Relaxed crystal structures

EuAsO2I (Cmcm), relaxed in r2SCAN:
{"group": "Cmcm", "cell": {"a": 5.689, "b": 13.688, "c": 5.286}, "sites": [["Eu", "4c", 0, 0.1047, 0.25], ["As", "4c", 0, 0.443, 0.25], ["O", "8e", 0.2858, 0, 0], ["I", "4c", 0, 0.7521, 0.25]]}

EuWO4 (I41/a), relaxed in r2SCAN:
{"group": "I4_1/a", "origin": 2, "cell": {"a": 5.38, "c": 11.737}, "sites": [["Eu", "4b", 0, 0.25, 0.625], ["W", "4a", 0, 0.25, 0.125], ["O", "16f", 0.147, 0.0119, 0.2085]]}

EuB2O2F4 (C2), relaxed in r2SCAN:
{"group": "C2", "cell": {"a": 8.835, "b": 5.362, "c": 4.332, "beta": 85.2}, "sites": [["Eu", "2a", 0, 0.508, 0], ["O", "2a", 0, 0.0561, 0], ["O", "2b", 0, 0.8483, 0.5], ["B", "4c", 0.0833, -0.008, 0.2593], ["F", "4c", 0.1367, 0.2231, 0.3749], ["F", "4c", 0.2132, 0.8468, 0.1484]]}
